Relaxed surfaces of ThHfNb2C4 (P2/m)

Miller indices refer to the conventional cell with roughly a = 5.8 Å, b = 3.3 Å, c = 5.8 Å, beta = 109.5°. A slab's termination, or an adsorbate's site, needn't be the most stable one. Unless it was free, the lattice is the bulk crystal's, which may come from another functional.

A (10-1) slab (12 C, 3 Hf, 6 Nb and 3 Th atoms), relaxed in r2SCAN with the first 8 atoms held:
24
Lattice="3.3091 0 0 0 6.7819 0 0 0 27.6432" pbc="T T F"
C 1.655 1.458 12.613
Th 0 3.336 12.589
C 1.655 5.214 12.564
Nb 0 6.727 12.589
C 0 6.734 14.853
Nb 1.655 1.613 14.966
Hf 1.655 5.004 14.966
C 0 3.274 15.079
Th 0 6.774 7.662
C 1.655 1.873 7.943
C 1.655 4.895 8.007
Nb 0 3.384 8.159
C 0 3.389 10.134
Hf 1.655 1.559 10.248
Nb 1.655 5.165 10.24
C 0 6.726 10.184
Nb 0 3.259 17.306
Th 0 6.689 17.31
C 1.655 1.77 17.382
C 1.655 4.804 17.438
Nb 1.655 4.875 19.549
Hf 1.655 1.626 19.615
C 0 3.256 19.677
C 0 6.506 19.776

A (111) slab (20 C, 5 Hf, 10 Nb and 5 Th atoms), relaxed in r2SCAN:
40
Lattice="6.6846 0 0 0.0234 6.7398 0 0 0 25.3472" pbc="T T F"
Th 3.373 3.262 7.634
C 1.576 4.982 7.884
C 5.105 1.45 8.004
C 5.078 5.064 8.048
C 1.673 1.472 8.083
Hf 0.027 3.198 8.138
Nb 0.076 6.647 8.163
Nb 3.561 6.678 8.235
C 0.03 6.691 10.16
C 0.012 3.127 10.308
C 3.494 3.119 10.274
C 3.533 6.689 10.281
Nb 1.833 1.604 10.364
Nb 5.062 1.595 10.365
Hf 5.066 4.793 10.37
Th 1.774 4.886 10.352
C 5.053 1.557 12.503
C 1.857 1.556 12.642
Nb 0.12 3.152 12.674
Nb 3.463 3.152 12.674
C 5.068 4.747 12.705
Th 0.132 6.522 12.674
Hf 3.474 6.522 12.674
C 1.872 4.747 12.844
Th 5.151 1.417 14.995
Hf 1.859 1.511 14.977
C 0.229 3.176 15.039
Nb 1.863 4.709 14.982
Nb 5.092 4.7 14.984
C 3.431 3.184 15.073
C 3.415 6.355 15.066
C 0.234 6.352 15.188
Nb 3.387 6.366 17.113
Hf 0.213 3.106 17.209
Nb 0.188 6.397 17.184
C 1.848 1.24 17.299
C 5.252 4.832 17.264
C 1.82 4.854 17.343
C 5.349 1.321 17.463
Th 3.552 3.042 17.713
